Relaxed point defects in SeMg5S4 (R-3m)

Each is one defect in a periodic cell, named by the atoms that it adds and removes. Nearby atoms may have rearranged, and its site needn't be the most stable one. Unless it was free, the lattice is the bulk crystal's, which may come from another functional.

One Mg vacancy (Mg44S36Se9, net moment 0.5 μB), relaxed in r2SCAN:
89
Lattice="5.576 9.6578 0 -11.1519 0 0 1.8587 13.9502 15.1793" pbc="T T T"
Se -5.572 3.221 0.005
Se -1.857 3.206 0.014
Se 1.856 3.222 0.006
Se -3.728 6.446 0.014
Se 0.014 6.446 0.017
Se -1.858 9.654 0.006
Mg -7.434 4.292 1.647
Mg -3.712 4.295 1.635
Mg -0.003 4.295 1.637
Mg -1.858 7.508 1.637
Mg -3.716 10.732 1.647
Mg -0.001 10.731 1.647
Mg -5.568 7.508 1.671
Mg 1.852 7.508 1.672
Mg 3.718 10.74 1.671
S -9.289 5.36 3.121
S -5.579 5.36 3.116
S -1.858 5.366 3.114
S -7.435 8.585 3.115
S -3.712 8.591 3.119
S -0.003 8.591 3.121
S -5.568 11.805 3.119
S -1.859 11.804 3.107
S 1.853 11.804 3.116
Mg -7.433 6.435 4.632
Mg -3.717 6.438 4.628
Mg -0.001 6.438 4.63
Mg -5.572 9.66 4.633
Mg -1.858 9.66 4.631
Mg 1.857 9.661 4.632
Mg -3.715 12.876 4.631
Mg 0 12.877 4.626
Mg 3.717 12.878 4.628
S -9.294 7.511 6.097
S -5.575 7.513 6.091
S -1.857 7.511 6.098
S -7.433 10.731 6.091
S -3.716 10.732 6.095
S -0.001 10.736 6.091
S -1.855 13.947 6.091
S 1.856 13.949 6.088
S -5.576 13.953 6.098
Mg -7.437 8.583 7.606
Mg -3.713 8.583 7.607
Mg 0 8.592 7.607
Mg -5.575 11.809 7.607
Mg -1.858 11.804 7.605
Mg 1.861 11.804 7.603
Mg -3.711 15.02 7.607
Mg 0.001 15.025 7.603
Mg 3.711 15.02 7.607
S -5.575 9.658 9.059
S -1.853 9.671 9.065
S 1.855 9.671 9.063
S -3.703 12.876 9.065
S 0.001 12.878 9.084
S 3.704 12.875 9.064
S -1.849 16.087 9.063
S 1.85 16.086 9.064
S 5.576 16.097 9.089
Mg -7.386 10.704 10.62
Mg -3.763 10.704 10.62
Mg 0.001 10.72 10.558
Mg -5.575 13.939 10.57
Mg -1.868 13.957 10.558
Mg 1.869 13.956 10.558
Mg -3.704 17.177 10.57
Mg 0.001 17.225 10.62
Mg 3.708 17.176 10.57
S -5.575 11.882 11.99
S -1.925 18.204 11.991
S 1.927 18.205 11.99
S -1.852 11.808 12.065
S 1.854 11.808 12.065
S -3.708 15.02 12.084
S 0.001 15.017 12.065
S 3.71 15.019 12.084
S 5.577 18.252 12.084
Mg -7.374 12.825 13.475
Mg -3.776 12.826 13.476
Mg 0.001 12.877 13.508
Mg -5.575 16.097 13.515
Mg -1.843 16.175 13.475
Mg 1.844 16.175 13.475
Mg -3.641 19.29 13.475
Mg 3.644 19.291 13.476
Se -1.859 13.95 15.169
Se 1.859 13.951 15.169
Se 5.576 20.389 15.169
